Relaxed structures from a DFT study of these cases:
- the reaction Si(OCH3)3* + CH3OH(g) → Si(OCH3)4* + H* (on O) at a top Si atom (originally bonded to 4 O) on amorphous SiO2 with 1.4 free OH per nm²
- the reaction Si(OCH3)4* + 4 H* (on O) → Si vacancy holding 4 H + Si(OCH3)4(g) at a top Si atom (originally bonded to 4 O) on amorphous SiO2 with 1.4 free OH per nm²
- the reaction Si* + 4 CH3OH(g) → Si vacancy holding 4 H + Si(OCH3)4(g) at a top Si atom (originally bonded to 4 O) on amorphous SiO2 with 1.4 free OH per nm²
- a top Si atom (originally bonded to 4 O) carrying 3 OCH3 (the surface has 3 H on its O atoms) on amorphous SiO2 with 1.4 free OH per nm²
- a top Si atom (originally bonded to 4 O) carrying 4 OCH3 (the surface has 4 H on its O atoms) on amorphous SiO2 with 1.4 free OH per nm²

They can include metastable forms and reference structures, such as a clean host or a free molecule. Learned potentials proposed many of the starting structures, and made any amorphous part.

A slab (4 C, 24 H, 62 O and 29 Si atoms), relaxed in r2SCAN+rVV10 with the first 34 atoms held:
119
Lattice="12.0481 0 0 -0.1842 12.0409 0 0 0 30" pbc="T T F"
H 6.495 8.504 6
H 1.397 2.37 6.221
H 5.891 4.253 6.189
H 11.44 11.547 6.235
O 0.269 11.591 6.618
O 0.771 2.226 6.933
O 8.161 3.645 7.092
H 10.633 4.226 7.212
Si 6.606 3.958 7.436
Si 6.571 8.685 7.449
Si 0.771 0.764 7.654
O 7.192 10.182 7.744
H 2.94 4.14 7.884
Si 9.444 3.98 8.027
O 5.941 2.668 8.148
O 7.549 7.546 8.092
O 5.076 8.57 8.086
O 2.237 0.405 8.21
O 6.488 5.182 8.481
O 9.145 0.083 8.704
O 11.695 0.874 8.784
O 9.067 5.368 8.81
O 3.884 10.753 8.875
O 9.703 2.679 8.951
Si 7.654 6.183 8.968
Si 7.948 10.878 9.001
Si 3.326 0.06 9.346
Si 10.2 1.178 9.301
Si 4.285 9.267 9.312
O 8.806 9.659 9.647
O 2.968 8.441 9.835
O 6.863 11.426 10.101
O 5.329 9.28 10.562
O 2.308 11.819 10.685
Si 3.085 4.336 9.343
O 3.171 5.922 9.536
Si 5.362 2.482 9.623
O 4.466 1.15 9.656
O 4.421 3.719 10.015
O 1.854 3.713 10.177
O 6.68 2.513 10.529
O 7.319 6.42 10.533
Si 2.883 7.054 10.625
O 10.416 1.121 10.896
O 11.679 3.386 11.312
O 1.414 6.857 11.251
Si 9.092 9.431 11.264
Si 1.214 3.409 11.627
O 9.058 3.226 11.709
O 4.07 7.149 11.728
O 10.544 9.989 11.674
Si 7.103 11.552 11.716
Si 7.667 2.397 11.77
Si 10.49 2.451 11.83
O 8.973 7.889 11.8
O 8.137 0.858 11.92
Si 7.63 6.947 12.028
Si 5.02 8.455 11.962
Si 1.94 0.329 12.104
O 1.782 1.962 12.148
O 7.983 10.26 12.116
H 10.758 6.832 12.323
O 0.336 11.687 12.422
O 6.422 7.908 12.547
Si 0.87 6.207 12.636
O 1.442 4.659 12.678
O 11.292 6.1 12.662
O 5.9 11.711 12.799
O 4.248 9.479 12.922
Si 11.249 10.684 12.966
O 6.831 2.781 13.069
O 7.835 5.751 13.09
O 2.812 11.817 13.196
O 10.871 2.04 13.338
O 1.358 7.223 13.803
O 11.877 9.467 13.834
O 10.17 11.542 13.84
H 4.132 2.935 13.878
Si 3.454 10.498 13.896
H 10.184 5.574 14.237
Si 10.226 1.029 14.424
Si 5.928 11.797 14.463
Si 7.325 2.398 14.569
H 2.509 3.076 14.578
Si 1.018 8.635 14.571
O 2.317 9.613 14.607
H 7.466 10.174 14.589
O 8.723 1.585 14.656
Si 8.011 5.354 14.699
C 3.569 3.264 14.752
O 3.811 4.657 14.927
O 4.531 11.119 14.94
O 9.604 5.324 14.971
O 7.201 10.981 15.039
O 6.226 1.282 15.052
O 7.426 3.883 15.207
H 0.91 4.585 15.45
H 3.897 2.686 15.619
H 6.308 6.522 15.634
O 7.28 6.482 15.589
O 11.094 1.157 15.782
O 4.511 6.828 16.058
O 0.571 8.299 16.078
Si 3.582 5.503 16.283
H 11.135 0.401 16.369
H 1.073 7.549 16.449
C 0.965 5.018 16.452
O 2.034 5.979 16.526
H 5.248 8.653 16.614
H 0.029 5.532 16.662
C 4.479 7.956 16.943
H 3.507 8.451 16.896
H 5.482 3.288 17.197
H 1.114 4.222 17.184
O 3.982 4.674 17.619
H 6.059 4.889 17.696
C 5.282 4.137 17.856
H 4.685 7.649 17.971
H 5.318 3.799 18.891

A slab (4 C, 24 H, 62 O and 29 Si atoms), relaxed in r2SCAN+rVV10 with the first 34 atoms held:
119
Lattice="12.0481 0 0 -0.1842 12.0409 0 0 0 30" pbc="T T F"
H 6.495 8.504 6
H 1.397 2.37 6.221
H 5.891 4.253 6.189
H 11.44 11.547 6.235
O 0.269 11.591 6.618
O 0.771 2.226 6.933
O 8.161 3.645 7.092
H 10.633 4.226 7.212
Si 6.606 3.958 7.436
Si 6.571 8.685 7.449
Si 0.771 0.764 7.654
O 7.192 10.182 7.744
H 2.94 4.14 7.884
Si 9.444 3.98 8.027
O 5.941 2.668 8.148
O 7.549 7.546 8.092
O 5.076 8.57 8.086
O 2.237 0.405 8.21
O 6.488 5.182 8.481
O 9.145 0.083 8.704
O 11.695 0.874 8.784
O 9.067 5.368 8.81
O 3.884 10.753 8.875
O 9.703 2.679 8.951
Si 7.654 6.183 8.968
Si 7.948 10.878 9.001
Si 3.326 0.06 9.346
Si 10.2 1.178 9.301
Si 4.285 9.267 9.312
O 8.806 9.659 9.647
O 2.968 8.441 9.835
O 6.863 11.426 10.101
O 5.329 9.28 10.562
O 2.308 11.819 10.685
Si 3.069 4.32 9.342
O 3.138 5.907 9.54
Si 5.362 2.485 9.625
O 4.469 1.15 9.656
O 4.409 3.715 10.019
O 1.833 3.667 10.153
O 6.681 2.539 10.533
O 7.317 6.394 10.537
Si 2.871 7.052 10.618
O 10.436 1.129 10.895
O 1.408 6.86 11.256
Si 9.089 9.431 11.267
O 11.675 3.422 11.377
Si 1.234 3.389 11.628
O 9.073 3.231 11.716
O 4.067 7.143 11.715
O 10.537 9.993 11.684
Si 7.102 11.562 11.716
Si 7.669 2.411 11.774
O 8.941 7.903 11.778
O 8.14 0.871 11.903
Si 10.494 2.435 11.853
H 10.895 5.493 12.042
Si 7.64 6.944 12.028
Si 5.025 8.448 11.957
Si 1.933 0.306 12.11
O 7.981 10.273 12.119
O 1.782 1.943 12.154
O 0.322 11.681 12.421
O 1.521 4.652 12.64
Si 0.882 6.179 12.633
O 6.408 7.877 12.552
O 11.306 6.082 12.686
O 5.897 11.73 12.794
O 4.257 9.466 12.923
Si 11.241 10.675 12.979
O 6.841 2.799 13.074
O 7.87 5.752 13.095
O 2.795 11.778 13.198
H 4.156 3.996 13.314
O 10.867 2.016 13.355
H 3.698 5.669 13.708
H 5.397 5.178 13.761
O 1.309 7.192 13.814
O 11.885 9.478 13.862
Si 3.456 10.474 13.902
O 10.162 11.529 13.857
C 4.373 4.851 13.954
H 10.249 5.656 14.248
Si 10.208 1.012 14.444
Si 5.919 11.814 14.461
Si 7.317 2.41 14.579
Si 1.011 8.617 14.581
O 2.337 9.56 14.609
H 7.5 10.227 14.553
O 8.707 1.576 14.652
Si 8.087 5.347 14.702
O 9.684 5.247 14.92
O 4.531 11.113 14.936
O 6.206 1.3 15.046
O 7.197 11.003 15.033
O 7.466 3.893 15.211
O 4.228 4.444 15.313
H 1.397 4.249 15.592
O 7.425 6.5 15.609
O 11.06 1.145 15.81
H 6.463 6.549 15.761
O 0.578 8.273 16.093
O 4.728 6.827 16.227
H 0.266 5.452 16.252
H 11.098 0.394 16.403
C 1.218 4.947 16.413
Si 3.821 5.486 16.482
O 2.254 5.948 16.459
H 1.111 7.559 16.479
H 5.394 8.708 16.688
H 3.635 8.504 16.799
C 4.599 8.031 16.995
H 1.181 4.398 17.355
H 5.335 3.142 17.563
O 4.097 4.776 17.906
H 6.183 4.653 17.96
H 4.694 7.819 18.062
C 5.297 4.048 18.171
H 5.293 3.778 19.226

A slab (4 C, 24 H, 62 O and 29 Si atoms), relaxed in r2SCAN+rVV10 with the first 34 atoms held:
119
Lattice="12.0481 0 0 -0.1842 12.0409 0 0 0 30" pbc="T T F"
H 6.495 8.504 6
H 1.397 2.37 6.221
H 5.891 4.253 6.189
H 11.44 11.547 6.235
O 0.269 11.591 6.618
O 0.771 2.226 6.933
O 8.161 3.645 7.092
H 10.633 4.226 7.212
Si 6.606 3.958 7.436
Si 6.571 8.685 7.449
Si 0.771 0.764 7.654
O 7.192 10.182 7.744
H 2.94 4.14 7.884
Si 9.444 3.98 8.027
O 5.941 2.668 8.148
O 7.549 7.546 8.092
O 5.076 8.57 8.086
O 2.237 0.405 8.21
O 6.488 5.182 8.481
O 9.145 0.083 8.704
O 11.695 0.874 8.784
O 9.067 5.368 8.81
O 3.884 10.753 8.875
O 9.703 2.679 8.951
Si 7.654 6.183 8.968
Si 7.948 10.878 9.001
Si 3.326 0.06 9.346
Si 10.2 1.178 9.301
Si 4.285 9.267 9.312
O 8.806 9.659 9.647
O 2.968 8.441 9.835
O 6.863 11.426 10.101
O 5.329 9.28 10.562
O 2.308 11.819 10.685
Si 3.081 4.329 9.342
O 3.171 5.917 9.517
Si 5.364 2.481 9.625
O 4.468 1.149 9.654
O 4.42 3.717 10.016
O 1.852 3.709 10.182
O 6.678 2.518 10.539
O 7.327 6.419 10.538
Si 2.89 7.046 10.609
O 10.407 1.112 10.895
O 1.426 6.848 11.239
O 11.687 3.365 11.341
Si 9.097 9.438 11.261
Si 1.224 3.395 11.638
O 9.064 3.216 11.713
O 4.088 7.129 11.705
O 10.547 10.001 11.657
Si 7.095 11.547 11.717
Si 7.667 2.396 11.779
Si 10.49 2.429 11.845
O 8.982 7.897 11.8
O 8.124 0.854 11.931
Si 7.643 6.956 12.029
Si 5.019 8.449 11.959
Si 1.945 0.322 12.109
O 7.983 10.259 12.115
O 1.81 1.958 12.161
H 10.78 6.858 12.334
O 0.328 11.701 12.414
O 6.422 7.903 12.548
O 11.307 6.102 12.627
Si 0.886 6.201 12.625
O 1.457 4.656 12.678
O 5.883 11.687 12.789
O 4.22 9.437 12.935
Si 11.262 10.675 12.956
O 6.846 2.795 13.084
O 7.866 5.776 13.105
O 2.802 11.779 13.194
O 10.862 1.998 13.346
H 4.237 4.272 13.809
O 1.389 7.208 13.79
O -0.143 9.442 13.782
Si 3.434 10.468 13.912
O 10.186 11.507 13.859
H 10.334 5.278 13.961
H 3.595 5.916 14.028
H 5.324 5.605 14.255
Si 10.217 0.994 14.44
C 4.323 5.189 14.393
H 7.49 10.191 14.54
Si 5.912 11.78 14.455
Si 7.321 2.37 14.582
O 9.779 4.856 14.639
Si 8.203 5.211 14.626
Si 1.014 8.606 14.575
O 2.296 9.605 14.646
O 8.712 1.545 14.661
O 4.523 11.097 14.938
O 6.205 1.266 15.035
O 7.191 10.967 15.022
O 7.465 3.855 15.226
H 1.409 3.946 15.536
O 7.722 6.432 15.584
H 5.375 7.849 15.691
O 11.046 1.119 15.823
O 4.117 4.878 15.769
O 0.45 8.234 16.029
H 11.97 4.725 16.122
H 11.305 0.309 16.265
C 0.96 4.501 16.363
H 0.81 7.401 16.385
H 7.51 6.21 16.493
O 3.498 7.425 16.483
O 1.648 5.741 16.57
C 4.77 8.057 16.579
H 4.611 9.131 16.658
Si 3.273 5.84 16.758
H 0.994 3.885 17.265
H 5.318 7.714 17.463
O 3.741 5.371 18.24
H 2.049 5.655 19.423
C 3.118 5.888 19.41
H 3.239 6.973 19.477
H 3.591 5.424 20.274

A molecule (4 C, 12 H, 4 O and 1 Si atoms), relaxed in r2SCAN+rVV10:
21
pbc="F F F"
Si 0.002 0.004 -0.002
O -1.293 -0.623 -0.754
C -1.383 -1.993 -1.122
H -1.302 -2.642 -0.245
H -2.355 -2.151 -1.588
H -0.596 -2.258 -1.831
O -0.212 1.612 0.055
C -0.573 2.384 -1.083
H 0.187 2.309 -1.867
H -1.532 2.053 -1.488
H -0.655 3.424 -0.771
O 0.198 -0.506 1.527
C -0.685 -0.146 2.581
H -1.704 -0.484 2.373
H -0.334 -0.628 3.492
H -0.695 0.937 2.727
O 1.313 -0.468 -0.833
C 2.641 -0.247 -0.375
H 2.809 -0.744 0.583
H 3.325 -0.657 -1.118
H 2.844 0.822 -0.26

A molecule (4 C, 12 H, 4 O and 1 Si atoms), relaxed in r2SCAN+rVV10:
21
pbc="F F F"
Si 0.001 0.477 -0.051
O 0.775 1.142 1.212
C 0.625 0.617 2.521
H 1.321 1.138 3.177
H 0.847 -0.455 2.555
H -0.392 0.777 2.892
O 0.553 -1.031 -0.353
C 1.935 -1.292 -0.562
H 2.063 -2.368 -0.668
H 2.294 -0.8 -1.47
H 2.536 -0.943 0.283
O 0.291 1.51 -1.263
C -0.277 1.327 -2.551
H 0.122 2.101 -3.205
H -0.019 0.348 -2.966
H -1.365 1.418 -2.513
O -1.596 0.315 0.172
C -2.284 -0.846 0.612
H -3.299 -0.809 0.216
H -2.336 -0.869 1.703
H -1.794 -1.756 0.259
